Relaxed crystal structures

Co7O8 (I-4m2), relaxed in r2SCAN+U:
{"group": "I-4m2", "cell": {"a": 6.384, "c": 9.075}, "sites": [["Co", "2b", 0, 0, 0.5], ["Co", "4f", 0, 0.5, 1], ["Co", "8h", 0.2565, 0.7565, 0.25], ["O", "8i", 0.2746, 0, 0.1262], ["O", "8i", 0.2575, 0, 0.6232]]}

Co3O5 (C2/c), relaxed in r2SCAN+U:
{"group": "C2/c", "cell": {"a": 13.895, "b": 4.667, "c": 5.054, "beta": 124.22}, "sites": [["Co", "4c", 0.25, 0.25, 0], ["Co", "8f", 0.44, 0.2517, 0.9508], ["O", "4e", 0.5, 0.5544, 0.25], ["O", "8f", 0.4057, 0.1008, 0.2357], ["O", "8f", 0.292, 0.6035, 0.2252]]}
